Relaxed point defects in Be2SnSiP4 (I-4)

Each is one defect in a periodic cell, named by the atoms that it adds and removes. Nearby atoms may have rearranged, and its site needn't be the most stable one. Unless it was free, the lattice is the bulk crystal's, which may come from another functional.

One interstitial Mg atom (Be12MgP24Si6Sn6, charge +2), loosely relaxed in r2SCAN:
49
Lattice="2.631 -7.893 -5.2694 2.631 7.893 -5.2694 7.893 -2.631 5.2694" pbc="T T T"
Be 5.294 -2.582 -7.902
Be 5.222 2.662 -7.896
Si 7.826 0.063 -7.836
P 3.929 -3.707 -6.582
P 6.671 -1.439 -6.628
P 3.818 1.502 -6.641
Be 2.635 -7.883 -5.262
Be 7.842 2.657 -5.264
Sn 5.186 5.249 -5.287
Sn 5.277 -5.252 -5.198
Be 2.66 -2.625 -5.224
Be 7.857 -2.594 -5.231
Sn 5.239 0.027 -5.242
Sn 10.467 0.059 -5.223
P 12.011 -3.804 -3.869
P 3.75 3.838 -3.853
P 3.749 -6.663 -3.844
P 6.721 -3.782 -3.816
P 3.776 -1.401 -3.831
P 9.033 -1.422 -3.837
P 6.714 1.457 -3.839
Be 7.854 -5.243 -2.623
Si 5.219 -2.617 -2.59
Si 10.56 -2.592 -2.648
Be 2.586 0.011 -2.636
Be 7.883 0.031 -2.617
Si 5.232 2.652 -2.631
Be 7.728 5.199 -2.518
P 9.436 -4.189 -1.482
P 6.441 -6.367 -1.373
P 4.015 -4.091 -1.381
P 1.184 -1.12 -1.388
P 3.997 1.193 -1.424
P 9.306 1.183 -1.4
P 9.312 -9.295 -1.333
P 6.48 -1.17 -1.344
P 6.391 4.084 -1.314
Sn 8.047 -2.782 -0.148
Be 5.142 0.091 -0.055
Be 10.488 0.02 -0.003
Sn 7.914 2.654 0.005
Mg 6.436 -1.335 1.341
P 9.337 -6.413 1.419
P 6.405 -4.024 1.381
P 3.962 -1.174 1.419
P 9.305 -1.171 1.409
P 6.436 1.247 1.452
Si 7.875 -5.217 2.661
Si 7.975 0.13 2.781

One interstitial Al atom (AlBe12P24Si6Sn6, charge +3), relaxed in r2SCAN:
49
Lattice="2.631 -7.893 -5.2694 2.631 7.893 -5.2694 7.893 -2.631 5.2694" pbc="T T T"
Be 5.373 -2.661 -7.912
P 6.708 -1.457 -6.686
P 3.901 1.533 -6.683
P 3.928 -3.925 -6.598
Be 7.904 -2.62 -5.313
Sn 5.287 0.015 -5.286
Be 2.663 2.647 -5.312
Be 2.674 -2.622 -5.247
Sn 5.412 -5.377 -5.147
P 3.78 -6.722 -3.875
P 6.796 -3.792 -3.873
P 11.951 -3.818 -3.887
P 3.835 -1.43 -3.895
P 9.041 -1.387 -3.934
P 6.757 1.45 -3.91
P 3.804 3.845 -3.92
Si 5.29 -7.905 -2.669
Al 10.557 -5.256 -2.683
Be 2.677 -5.229 -2.676
Si 5.279 -2.63 -2.651
Be 2.665 -0.037 -2.668
Be 7.911 0.027 -2.698
Si 5.272 2.646 -2.708
Be 7.861 -5.224 -2.625
Si 10.52 -2.455 -2.65
P 6.499 -1.129 -1.453
P 9.392 1.123 -1.482
P 4.085 1.168 -1.464
P 6.429 4.152 -1.471
P 6.488 -6.422 -1.433
P 4.092 -4.1 -1.429
P 1.246 -1.174 -1.436
P 9.312 -3.938 -1.336
Sn 7.917 2.637 -0.277
Be 5.277 -5.271 -0.062
Be 0.088 0.007 -0.096
Be 5.232 -0.029 -0.105
Sn 7.921 -7.868 -0.034
Sn 2.675 -2.628 -0.035
Sn 7.772 -2.537 0.109
P 9.402 -6.455 1.356
P 6.403 -4.111 1.387
P 4.142 -1.184 1.363
P 9.448 -1.223 1.365
P 6.523 1.192 1.39
Si 7.944 -5.257 2.582
Be 5.271 -2.636 2.58
Si 7.968 -0.144 2.645
P 6.679 -1.516 3.862

One interstitial Al atom (AlBe12P24Si6Sn6, charge +1), relaxed in r2SCAN:
49
Lattice="2.631 -7.893 -5.2694 2.631 7.893 -5.2694 7.893 -2.631 5.2694" pbc="T T T"
Si 7.872 0.002 -7.868
Be 5.226 2.617 -7.911
Be 5.239 -2.622 -7.845
P 6.662 -1.479 -6.653
P 3.786 1.512 -6.655
P 3.812 -3.775 -6.646
Be 2.625 -7.853 -5.256
Be 7.845 -2.603 -5.262
Sn 5.23 0.019 -5.267
Sn 10.497 -0.014 -5.264
Be 7.885 2.603 -5.268
Sn 5.251 -5.25 -5.25
P 3.775 -6.702 -3.853
P 6.737 -3.817 -3.859
P 3.771 -1.438 -3.86
P 6.743 1.428 -3.851
P 11.953 -3.77 -3.816
P 8.97 -1.382 -3.847
P 3.778 3.803 -3.832
Be 2.71 0.044 -2.662
Be 7.849 -5.261 -2.611
Si 5.258 -2.636 -2.631
Si 10.393 -2.543 -2.582
Be 7.786 -0.026 -2.639
Si 5.321 2.587 -2.587
Be 7.907 5.265 -2.61
P 9.319 -9.388 -1.373
P 6.445 -6.416 -1.374
P 4.086 -4.175 -1.438
P 9.283 -4.101 -1.384
P 1.228 -1.199 -1.37
P 6.429 -1.154 -1.373
P 4.061 1.164 -1.367
P 9.243 1.202 -1.358
P 6.41 4.185 -1.418
Be 10.504 -5.241 -0.008
Sn 7.87 -2.623 0.016
Be 10.489 -0.051 0.016
Be 5.24 -0.005 0
Sn 2.837 -2.681 0.059
Al 10.486 2.646 0.064
Sn 7.628 2.683 0.085
P 9.362 -6.465 1.385
P 6.372 -4.064 1.402
P 9.353 -1.206 1.438
P 4.156 -1.148 1.471
P 6.317 1.127 1.481
Si 7.869 -5.267 2.552
Si 7.879 -0.004 2.678

One interstitial Al atom (AlBe12P24Si6Sn6, charge +2, atomic moments summing to 0.4 μB), loosely relaxed in r2SCAN:
49
Lattice="2.631 -7.893 -5.2694 2.631 7.893 -5.2694 7.893 -2.631 5.2694" pbc="T T T"
Be 5.286 -2.622 -7.9
Be 5.244 2.625 -7.903
P 3.881 -3.785 -6.652
P 6.683 -1.452 -6.666
P 3.825 1.499 -6.646
Be 2.66 -7.86 -5.269
Sn 5.287 -5.285 -5.267
Be 7.87 -2.595 -5.283
Sn 5.255 0.005 -5.265
Sn 10.511 0.017 -5.251
Be 7.886 2.597 -5.291
Be 2.675 2.663 -5.265
P 3.791 -6.68 -3.86
P 6.743 -3.821 -3.891
P 3.786 -1.47 -3.897
P 9.047 -1.435 -3.865
P 6.731 1.434 -3.867
P 3.788 3.841 -3.855
P 12.059 -3.755 -3.813
Si 5.189 -2.738 -2.686
Be 7.891 0 -2.689
Si 5.26 -7.878 -2.631
Be 7.844 -5.212 -2.636
Si 10.528 -2.593 -2.613
Be 2.709 -0.082 -2.62
Si 5.268 2.64 -2.636
P 9.371 -4.173 -1.453
P 9.3 -9.375 -1.368
P 6.483 -6.409 -1.409
P 4.026 -4.146 -1.385
P 6.444 -1.231 -1.427
P 1.236 -1.11 -1.388
P 4.073 1.149 -1.424
P 9.336 1.231 -1.396
P 6.426 4.179 -1.429
Al 7.894 -0.02 -0.06
Be 10.533 -5.3 -0.023
Sn 7.852 -2.879 -0.031
Sn 2.635 -2.627 -0.003
Be 5.211 -0.04 -0.035
Sn 7.929 2.874 -0.005
P 9.375 -6.45 1.398
P 6.358 -4.119 1.447
P 4.103 -1.183 1.401
P 9.322 -1.225 1.387
P 6.477 1.201 1.374
Si 7.968 -5.181 2.607
Be 5.256 -2.598 2.625
Si 7.904 -0.004 2.754

One interstitial Cu atom (Be32CuP64Si16Sn16, charge +1), relaxed in r2SCAN:
129
Lattice="10.524 10.524 0 -10.524 10.524 0 0 10.524 10.5389" pbc="T T T"
Sn 2.615 2.618 0.001
Sn -7.761 7.862 0.002
Sn -2.625 7.884 0.002
Sn 7.757 7.905 0.007
Sn 7.898 13.14 -0.001
Sn 2.622 13.15 0.004
P -1.157 4.06 1.385
P -4.106 6.46 1.406
P 1.146 6.461 1.404
P -6.386 9.349 1.408
P -1.154 9.326 1.387
P 4.095 9.324 1.385
P -9.384 11.706 1.404
P -4.1 11.73 1.407
P 1.145 11.726 1.406
P 6.396 11.732 1.402
P -6.434 14.579 1.39
P -1.156 14.601 1.386
P 4.117 14.584 1.384
P -4.149 16.959 1.429
P 1.205 16.964 1.419
P -1.227 19.87 1.411
Be -0.005 2.636 2.626
Si -2.629 5.259 2.633
Si 2.62 5.259 2.633
Be -5.242 7.901 2.639
Be 0.002 7.904 2.628
Be 5.241 7.905 2.638
Si -2.622 10.527 2.632
Si 2.629 10.528 2.631
Be -5.262 13.163 2.627
Be 0.004 13.17 2.627
Be 5.262 13.168 2.639
Si -2.632 15.782 2.638
Be -0.002 18.425 2.641
Si 2.627 21.048 2.634
Si 7.841 10.558 2.675
Si 2.674 15.762 2.666
P -1.427 6.739 3.866
P 1.435 9.047 3.861
P -3.823 9.053 3.866
P -6.688 11.997 3.868
P -1.422 12.007 3.87
P 3.835 12.001 3.873
P -9.097 14.299 3.862
P -3.832 14.305 3.865
P 1.434 14.307 3.87
P 6.694 14.311 3.868
P -6.695 17.254 3.874
P -1.422 17.257 3.866
P 3.849 17.265 3.882
P -3.845 19.567 3.875
P 1.424 19.573 3.858
P -1.429 22.531 3.882
Be -2.629 7.898 5.259
Be 2.634 7.901 5.259
Sn 0.006 10.523 5.255
Sn 5.255 10.524 5.276
Be -7.892 13.158 5.26
Be -2.629 13.161 5.264
Be 2.638 13.159 5.271
Be 7.889 13.17 5.274
Sn -5.262 15.776 5.266
Sn 0 15.777 5.273
Sn 5.265 15.774 5.277
Sn 10.513 15.77 5.252
Be -2.623 18.424 5.261
Be 2.624 18.423 5.261
Sn -0.007 21.04 5.272
Sn 5.256 21.037 5.264
P -9.042 17.199 6.639
P -3.777 17.212 6.648
P -1.485 9.106 6.657
P -3.792 11.953 6.65
P 1.476 11.953 6.664
P -6.738 14.348 6.668
P -1.478 14.348 6.673
P 3.779 14.355 6.68
P 1.471 17.22 6.656
P 6.732 17.228 6.659
P -6.74 19.61 6.676
P -1.481 19.613 6.674
P 3.767 19.622 6.666
P -3.789 22.483 6.663
P 1.467 22.487 6.654
P -1.484 24.889 6.685
Si 0.003 7.891 7.836
Be -2.632 10.54 7.893
Be 2.685 10.564 7.883
Si -5.26 13.153 7.901
Si 0.003 13.155 7.906
Si 5.262 13.16 7.903
Be -7.886 15.783 7.889
Be -2.622 15.792 7.898
Be 2.627 15.797 7.9
Be 7.851 15.778 7.891
Si -5.238 18.419 7.891
Si -0.001 18.417 7.904
Si 5.238 18.417 7.891
Be -2.625 21.058 7.898
Be 2.623 21.064 7.897
Si -0.004 23.682 7.905
P -1.199 11.666 9.128
P -4.044 14.62 9.137
P 1.204 14.63 9.143
P -6.421 16.908 9.1
P -1.199 16.94 9.133
P 4.053 16.943 9.136
P -9.281 19.868 9.119
P -4.047 19.891 9.142
P 1.202 19.897 9.137
P 6.427 19.924 9.111
P -6.449 22.21 9.145
P -1.199 22.204 9.134
P 4.049 22.213 9.131
P 1.21 25.162 9.135
P -1.219 27.489 9.128
P -4.065 25.155 9.152
Be -0.011 10.527 10.533
Be -5.235 15.782 10.533
Be 0 15.793 10.534
Be 5.24 15.783 10.534
Sn 2.616 18.411 10.535
Be -5.239 21.065 10.533
Be 0.002 21.056 10.533
Be 5.238 21.066 10.534
Sn -2.624 23.674 10.535
Be 0.018 26.309 10.535
Cu 0.001 28.964 10.534

One interstitial N atom (Be12NP24Si6Sn6, charge -3), loosely relaxed in r2SCAN:
49
Lattice="2.631 -7.893 -5.2694 2.631 7.893 -5.2694 7.893 -2.631 5.2694" pbc="T T T"
Be 5.264 2.616 -7.905
Si 7.914 0 -7.845
P 6.727 -1.452 -6.657
P 3.797 1.534 -6.634
P 3.814 -3.804 -6.485
Be 7.939 -2.613 -5.303
Sn 5.268 0.033 -5.334
Be 7.896 2.619 -5.262
Sn 5.305 -5.255 -5.218
Be 2.649 -2.594 -5.215
Sn 5.257 5.224 -5.219
P 3.831 -6.704 -3.856
P 6.781 -3.789 -3.852
P 11.989 -3.713 -3.928
P 9.094 -1.432 -3.892
P 6.762 1.395 -3.87
P 3.851 -1.415 -3.845
P 3.94 3.714 -3.837
Be 2.144 4.832 -3.041
Be 7.926 -0.022 -2.706
Be 7.871 -5.228 -2.615
Si 5.31 -2.612 -2.619
Si 10.597 -2.579 -2.641
Be 2.675 -0.113 -2.582
Si 5.358 2.61 -2.591
P 9.28 1.189 -1.538
P 6.491 -6.393 -1.363
P 4.079 -4.089 -1.398
P 9.371 -4.102 -1.423
P 1.211 -1.21 -1.364
P 6.512 -1.135 -1.374
P 4.06 1.155 -1.391
P 6.525 4.108 -1.392
Sn 7.959 -7.913 -0.046
Sn 7.952 -2.651 -0.007
Be 5.218 -0.003 0.007
Sn 7.899 2.564 0.079
Be 10.093 0.311 0.359
N 9.059 1.232 1.294
P 9.388 -6.445 1.391
P 6.435 -4.053 1.369
P 4.103 -1.211 1.415
P 6.214 1.256 1.4
P 9.421 -1.423 1.493
Si 8.068 0.245 2.393
Si 7.885 -5.278 2.602
Be 5.308 -2.614 2.648
P 6.764 -1.387 3.76
Be 7.893 -2.564 5.205

One interstitial N atom (Be12NP24Si6Sn6, charge -1), loosely relaxed in r2SCAN:
49
Lattice="2.631 -7.893 -5.2694 2.631 7.893 -5.2694 7.893 -2.631 5.2694" pbc="T T T"
Be 5.28 -2.698 -7.907
P 3.848 -3.845 -6.672
P 6.717 -1.468 -6.705
P 3.865 1.486 -6.706
Sn 5.299 -5.256 -5.283
Be 7.928 -2.609 -5.336
Sn 5.282 0.006 -5.309
Be 2.653 2.623 -5.308
Be 2.71 7.759 -5.185
P 3.854 -6.726 -3.879
P 6.738 -3.756 -3.918
P 3.801 -1.451 -3.936
P 9.102 -1.43 -3.919
P 6.762 1.444 -3.918
P 3.817 3.833 -3.931
P 12.031 -3.902 -3.83
Si 5.339 -7.901 -2.659
Be 2.684 -5.271 -2.675
Be 7.853 -5.127 -2.703
Si 5.272 -2.597 -2.677
Si 10.553 -2.641 -2.655
Be 2.648 -0.072 -2.733
Be 7.922 0.001 -2.686
Si 5.278 2.65 -2.694
P 3.966 1.189 -1.566
P 6.484 4.17 -1.506
P 6.551 -6.426 -1.433
P 4.11 -4.107 -1.433
P 9.311 -4.086 -1.43
P 1.264 -1.191 -1.414
P 6.467 -1.106 -1.449
P 9.322 1.159 -1.42
Be 5.157 0.113 -0.208
Sn 7.995 -7.933 -0.07
Be 5.328 -5.276 -0.054
Be 10.523 -5.284 -0.064
Sn 7.878 2.697 -0.075
Sn 2.709 -2.622 -0.006
Sn 7.895 -2.574 -0.023
P 6.107 1.477 1.107
P 4.207 -1.144 1.339
P 9.404 -6.473 1.374
P 6.466 -4.074 1.367
P 9.482 -1.291 1.371
N 6.738 0.187 1.857
Si 7.929 -5.282 2.621
Be 5.346 -2.611 2.584
Si 8.023 -0.262 2.764
P 6.787 -1.684 4.007

One interstitial N atom (Be12NP24Si6Sn6, charge +1), loosely relaxed in r2SCAN:
49
Lattice="2.631 -7.893 -5.2694 2.631 7.893 -5.2694 7.893 -2.631 5.2694" pbc="T T T"
Si 7.855 0.014 -7.885
Be 5.186 -2.551 -7.792
P 3.894 1.428 -6.875
P 3.801 -3.739 -6.57
P 6.651 -1.43 -6.621
Be 7.861 -2.619 -5.276
Be 13.119 -2.632 -5.27
Sn 10.476 0.037 -5.262
Sn 5.208 0.067 -5.264
Sn 5.257 -5.227 -5.217
Sn 5.131 5.165 -5.24
N 2.578 2.667 -4.263
P 3.78 -6.701 -3.893
P 11.985 -3.861 -3.887
P 9.011 -1.425 -3.897
P 6.694 1.515 -3.91
P 6.718 -3.784 -3.832
P 3.774 -1.374 -3.829
P 3.648 3.784 -3.558
Be 2.662 -5.223 -2.738
Si 10.492 -2.652 -2.717
Be 7.807 0.023 -2.747
Be 7.879 -5.22 -2.618
Si 5.249 -2.578 -2.601
Be 7.865 5.276 -2.632
Be 2.672 -0.036 -2.501
Si 5.298 2.606 -2.512
P 9.206 1.263 -1.624
P 9.261 -9.365 -1.355
P 6.446 -6.389 -1.409
P 4.015 -4.083 -1.419
P 9.317 -4.046 -1.386
P 1.163 -1.167 -1.364
P 6.463 -1.075 -1.395
P 4.067 1.159 -1.294
P 6.478 4.12 -1.349
Be 10.513 0.047 -0.572
Be 5.259 -5.188 -0.042
Be 10.5 -5.187 0.031
Sn 7.98 -2.47 -0.008
Sn 7.886 2.59 0.012
Be 5.234 -0.041 0.058
P 6.445 -3.931 1.333
P 9.339 -6.407 1.373
P 4.007 -1.256 1.418
P 6.401 1.192 1.448
P 9.443 -1.129 1.709
Si 7.872 -5.167 2.548
Si 7.822 0.056 2.78

One interstitial N atom (Be12NP24Si6Sn6, charge +3), loosely relaxed in r2SCAN:
49
Lattice="2.631 -7.893 -5.2694 2.631 7.893 -5.2694 7.893 -2.631 5.2694" pbc="T T T"
Si 7.842 0.007 -7.869
Be 5.164 -2.532 -7.797
P 3.913 1.417 -6.893
P 3.822 -3.723 -6.568
P 6.65 -1.451 -6.627
Be 7.86 -2.628 -5.285
Be 13.115 -2.643 -5.26
Sn 10.473 0.042 -5.254
Sn 5.214 0.057 -5.273
Sn 5.15 5.185 -5.251
Sn 5.245 -5.227 -5.17
N 2.611 2.649 -4.304
P 3.762 -6.727 -3.889
P 11.981 -3.868 -3.9
P 9.007 -1.433 -3.905
P 6.681 1.514 -3.919
P 6.724 -3.775 -3.823
P 3.772 -1.365 -3.829
P 3.658 3.785 -3.57
Be 7.811 0.018 -2.759
Be 2.656 -5.2 -2.738
Si 10.496 -2.65 -2.737
Be 7.864 -5.209 -2.595
Si 5.25 -2.571 -2.583
Be 7.874 5.259 -2.623
Be 2.711 -0.062 -2.461
Si 5.302 2.578 -2.5
P 9.188 1.273 -1.636
P 9.27 -9.373 -1.371
P 6.444 -6.389 -1.418
P 4.013 -4.084 -1.434
P 9.323 -4.052 -1.412
P 1.167 -1.148 -1.388
P 6.455 -1.05 -1.391
P 6.467 4.119 -1.364
P 4.062 1.142 -1.279
Be 10.485 0.017 -0.614
Be 5.252 -5.182 -0.024
Sn 7.979 -2.478 -0.002
Sn 7.879 2.598 0.003
Be 10.491 -5.155 0.059
Be 5.246 -0.067 0.12
P 6.44 -3.934 1.319
P 9.35 -6.405 1.355
P 4.001 -1.254 1.422
P 6.397 1.192 1.459
P 9.465 -1.098 1.697
Si 7.879 -5.168 2.547
Si 7.806 0.1 2.824

One interstitial N atom (Be12NP24Si6Sn6, charge -2, atomic moments summing to 0.6 μB), loosely relaxed in r2SCAN:
49
Lattice="2.631 -7.893 -5.2694 2.631 7.893 -5.2694 7.893 -2.631 5.2694" pbc="T T T"
Be 5.25 2.653 -7.887
Si 7.905 0.027 -7.831
P 6.723 -1.434 -6.661
P 3.77 1.524 -6.627
P 3.792 -3.808 -6.524
Be 7.925 -2.598 -5.295
Sn 5.28 0.043 -5.319
Sn 5.272 -5.245 -5.213
Be 2.657 -2.579 -5.226
Sn 5.278 5.273 -5.219
P 11.992 -3.835 -3.909
P 9.105 -1.438 -3.889
P 6.759 1.431 -3.87
P 3.928 3.737 -3.887
P 3.798 -6.694 -3.835
P 6.764 -3.779 -3.849
P 3.86 -1.405 -3.841
Be 2.074 4.642 -3.139
Be 7.938 0.002 -2.711
Be 7.852 -5.185 -2.593
Si 5.314 -2.592 -2.606
Si 10.582 -2.627 -2.639
Si 5.333 2.626 -2.593
Be 2.736 -0.111 -2.543
P 9.32 1.222 -1.571
P 6.487 -6.368 -1.356
P 4.079 -4.063 -1.386
P 9.351 -4.087 -1.397
P 1.23 -1.173 -1.369
P 6.525 -1.091 -1.369
P 4.074 1.179 -1.36
P 6.506 4.117 -1.389
Sn 7.95 -7.888 -0.033
Be 5.27 -5.234 0.013
Sn 7.962 -2.593 -0.002
Be 5.256 0.041 0.032
Sn 7.886 2.541 0.019
Be 10.23 0.179 0.179
N 9.007 0.935 1.191
P 9.398 -6.424 1.388
P 6.445 -4.006 1.366
P 4.114 -1.166 1.433
P 6.246 1.302 1.456
P 9.455 -1.413 1.559
Si 8.002 0.162 2.464
Si 7.912 -5.223 2.576
Be 5.295 -2.604 2.656
P 6.739 -1.416 3.802
Be 7.886 -2.609 5.237

One interstitial N atom (Be12NP24Si6Sn6, atomic moments summing to 0.6 μB), loosely relaxed in r2SCAN:
49
Lattice="2.631 -7.893 -5.2694 2.631 7.893 -5.2694 7.893 -2.631 5.2694" pbc="T T T"
Be 5.282 -2.7 -7.919
P 3.857 -3.859 -6.683
P 6.707 -1.472 -6.71
P 3.859 1.479 -6.707
Sn 5.296 -5.268 -5.272
Be 7.925 -2.606 -5.343
Sn 5.279 0.005 -5.31
Be 2.652 2.621 -5.312
Be 2.704 7.767 -5.206
P 3.839 -6.726 -3.883
P 6.714 -3.736 -3.925
P 3.799 -1.446 -3.932
P 9.095 -1.436 -3.924
P 6.767 1.434 -3.916
P 3.818 3.818 -3.922
P 12.034 -3.892 -3.837
Si 5.314 -7.9 -2.66
Be 2.676 -5.276 -2.674
Be 7.763 -5.093 -2.662
Si 5.258 -2.59 -2.667
Si 10.549 -2.639 -2.665
Be 2.657 -0.072 -2.709
Be 7.929 -0.001 -2.692
Si 5.296 2.646 -2.693
P 9.321 -4.117 -1.455
P 4.025 1.187 -1.509
P 6.486 4.183 -1.518
P 6.531 -6.438 -1.43
P 4.109 -4.115 -1.435
P 1.26 -1.197 -1.412
P 6.495 -1.125 -1.434
P 9.332 1.151 -1.429
Be 5.169 0.008 -0.167
Sn 7.985 -7.931 -0.062
Be 5.32 -5.282 -0.05
Be 10.533 -5.298 -0.067
Sn 7.933 2.74 -0.133
Sn 2.699 -2.645 -0.017
Sn 7.915 -2.627 -0.036
P 6.134 1.578 1.114
P 9.411 -6.479 1.366
P 6.467 -4.085 1.364
P 9.47 -1.291 1.357
P 4.176 -1.168 1.353
N 6.747 0.361 1.92
Si 7.936 -5.29 2.608
Be 5.342 -2.618 2.573
Si 8.042 -0.27 2.756
P 6.778 -1.669 3.981

One interstitial N atom (Be12NP24Si6Sn6, charge +2, atomic moments summing to 0.6 μB), loosely relaxed in r2SCAN:
49
Lattice="2.631 -7.893 -5.2694 2.631 7.893 -5.2694 7.893 -2.631 5.2694" pbc="T T T"
Si 7.85 0.012 -7.884
Be 5.172 -2.536 -7.796
P 3.906 1.426 -6.878
P 3.821 -3.731 -6.568
P 6.654 -1.441 -6.63
Be 7.858 -2.623 -5.28
Be 13.116 -2.635 -5.267
Sn 10.477 0.042 -5.264
Sn 5.209 0.055 -5.268
Sn 5.145 5.187 -5.257
Sn 5.25 -5.231 -5.183
N 2.596 2.654 -4.282
P 3.766 -6.712 -3.887
P 11.979 -3.86 -3.894
P 9.01 -1.426 -3.903
P 6.685 1.517 -3.914
P 6.722 -3.781 -3.827
P 3.775 -1.372 -3.828
P 3.657 3.783 -3.568
Be 7.81 0.021 -2.75
Be 2.661 -5.209 -2.736
Si 10.491 -2.647 -2.722
Be 7.87 -5.22 -2.608
Si 5.25 -2.578 -2.593
Be 7.871 5.268 -2.631
Be 2.692 -0.051 -2.482
Si 5.298 2.584 -2.496
P 9.196 1.271 -1.626
P 9.267 -9.368 -1.364
P 6.44 -6.39 -1.412
P 4.015 -4.082 -1.421
P 9.322 -4.054 -1.402
P 1.16 -1.155 -1.377
P 6.459 -1.063 -1.395
P 6.471 4.122 -1.359
P 4.059 1.149 -1.284
Be 10.507 0.044 -0.593
Be 5.257 -5.186 -0.036
Be 10.498 -5.172 0.044
Sn 7.974 -2.484 -0.016
Sn 7.878 2.594 0.011
Be 5.239 -0.056 0.087
P 6.442 -3.936 1.329
P 9.346 -6.408 1.365
P 4.007 -1.257 1.422
P 6.399 1.189 1.453
P 9.449 -1.117 1.703
Si 7.878 -5.169 2.546
Si 7.816 0.085 2.808

One interstitial Ni atom (Be12NiP24Si6Sn6, charge +2, atomic moments summing to 1.6 μB), loosely relaxed in r2SCAN:
49
Lattice="2.631 -7.893 -5.2694 2.631 7.893 -5.2694 7.893 -2.631 5.2694" pbc="T T T"
Be 5.347 -2.55 -7.852
P 3.831 -3.856 -6.676
P 3.88 1.437 -6.692
P 6.721 -1.45 -6.64
Be 2.704 2.567 -5.334
Be 2.655 7.852 -5.264
Sn 5.286 -5.305 -5.245
Be 7.887 -2.636 -5.246
Sn 5.283 -0.001 -5.237
Sn 10.505 0.004 -5.245
P 3.784 -6.723 -3.863
P 11.99 -3.877 -3.884
P 6.736 -3.835 -3.864
P 3.804 -1.449 -3.871
P 6.772 1.433 -3.851
P 3.879 3.787 -3.91
P 9.066 -1.459 -3.846
Si 5.284 -7.882 -2.629
Be 2.653 -5.269 -2.649
Be 7.889 -5.255 -2.627
Si 5.264 -2.65 -2.622
Si 10.525 -2.663 -2.606
Be 2.677 -0.016 -2.625
Be 7.899 -0.03 -2.61
Si 5.28 2.581 -2.596
Be 7.887 5.235 -2.641
P 6.484 -6.415 -1.394
P 4.063 -4.129 -1.392
P 9.318 -4.121 -1.388
P 6.465 -1.162 -1.398
P 1.225 -1.139 -1.407
P 4.07 1.126 -1.379
P 9.329 1.165 -1.368
P 6.422 4.136 -1.419
P 9.255 -9.442 -1.333
Sn 7.802 2.666 -0.064
Be 5.275 -5.258 0.007
Be 10.52 -5.24 -0.006
Sn 2.677 -2.59 -0.042
Sn 7.879 -2.635 -0.02
Be 5.273 -0.032 0.004
P 9.388 -6.475 1.398
P 6.44 -4.075 1.417
P 4.117 -1.201 1.416
P 6.412 1.163 1.421
P 9.354 -1.202 1.452
Ni 9.491 1.207 1.485
Si 7.933 -5.254 2.64
Si 7.799 -0.087 2.719

One interstitial Ni atom (Be12NiP24Si6Sn6, charge +4, atomic moments summing to 1.5 μB), loosely relaxed in r2SCAN:
49
Lattice="2.631 -7.893 -5.2694 2.631 7.893 -5.2694 7.893 -2.631 5.2694" pbc="T T T"
Be 5.326 -2.495 -7.837
P 3.813 -3.826 -6.705
P 3.86 1.458 -6.711
P 6.702 -1.425 -6.64
Be 2.676 2.582 -5.324
Sn 5.263 -5.273 -5.236
Be 7.867 -2.616 -5.236
Sn 5.268 0.039 -5.225
Sn 10.485 0.025 -5.219
Be 2.629 7.864 -5.25
P 3.759 -6.7 -3.879
P 11.972 -3.868 -3.893
P 6.708 -3.804 -3.865
P 3.777 -1.411 -3.882
P 3.868 3.785 -3.937
P 9.035 -1.438 -3.846
P 6.76 1.467 -3.845
Si 5.252 -7.852 -2.618
Be 2.619 -5.239 -2.641
Be 7.857 -5.227 -2.628
Si 5.228 -2.616 -2.623
Si 10.502 -2.642 -2.615
Be 2.648 0.016 -2.629
Be 7.885 -0.007 -2.608
Si 5.261 2.603 -2.593
Be 7.854 5.247 -2.634
P 6.465 -6.377 -1.405
P 4.038 -4.116 -1.412
P 9.289 -4.098 -1.404
P 1.207 -1.101 -1.431
P 6.441 -1.121 -1.416
P 4.043 1.134 -1.398
P 9.298 1.187 -1.366
P 6.39 4.165 -1.425
P 9.219 -9.426 -1.349
Sn 7.771 2.689 -0.064
Be 5.252 -5.225 0.026
Be 10.475 -5.188 0.027
Sn 2.642 -2.556 -0.025
Sn 7.86 -2.598 -0.007
Be 5.245 -0.003 0.037
P 9.367 -6.439 1.398
P 6.424 -4.047 1.413
P 4.098 -1.171 1.413
P 9.331 -1.15 1.448
P 6.378 1.192 1.425
Ni 9.506 1.284 1.484
Si 7.903 -5.23 2.655
Si 7.765 -0.059 2.72

One interstitial Ni atom (Be12NiP24Si6Sn6, charge +1, atomic moments summing to 0.8 μB), loosely relaxed in r2SCAN:
49
Lattice="2.631 -7.893 -5.2694 2.631 7.893 -5.2694 7.893 -2.631 5.2694" pbc="T T T"
Be 5.245 -2.644 -7.882
Si 7.881 -0.012 -7.869
Be 5.252 2.607 -7.912
P 6.665 -1.485 -6.653
P 3.826 1.492 -6.657
P 3.825 -3.801 -6.648
Sn 5.244 -5.277 -5.252
Be 7.866 -2.648 -5.259
Sn 5.242 -0.002 -5.258
Sn 10.515 -0.022 -5.25
Be 7.888 2.607 -5.268
Be 2.627 2.647 -5.25
P 3.783 -6.738 -3.861
P 6.723 -3.849 -3.855
P 3.781 -1.451 -3.861
P 9.033 -1.454 -3.858
P 6.725 1.427 -3.858
P 11.968 -3.841 -3.836
P 3.794 3.821 -3.839
Be 7.83 -0.053 -2.651
Be 2.684 0.032 -2.655
Be 7.876 -5.278 -2.618
Si 5.253 -2.652 -2.623
Si 10.489 -2.623 -2.59
Si 5.271 2.616 -2.6
Be 7.896 5.246 -2.63
P 9.308 -9.403 -1.378
P 6.465 -6.434 -1.377
P 4.052 -4.143 -1.406
P 9.304 -4.121 -1.382
P 6.445 -1.181 -1.38
P 1.238 -1.142 -1.427
P 9.266 1.134 -1.413
P 4.061 1.155 -1.375
P 6.454 4.124 -1.392
Ni 10.515 2.639 -0.258
Be 10.515 -5.27 0.002
Sn 2.714 -2.647 0.03
Sn 7.892 -2.636 0.011
Be 5.258 -0.02 0.008
Sn 7.781 2.624 0.045
Be 10.504 5.221 0.02
P 9.371 -6.477 1.401
P 6.402 -4.072 1.397
P 4.112 -1.187 1.437
P 9.356 -1.184 1.413
P 6.387 1.153 1.446
Si 7.885 -5.27 2.594
Si 7.884 -0.021 2.676
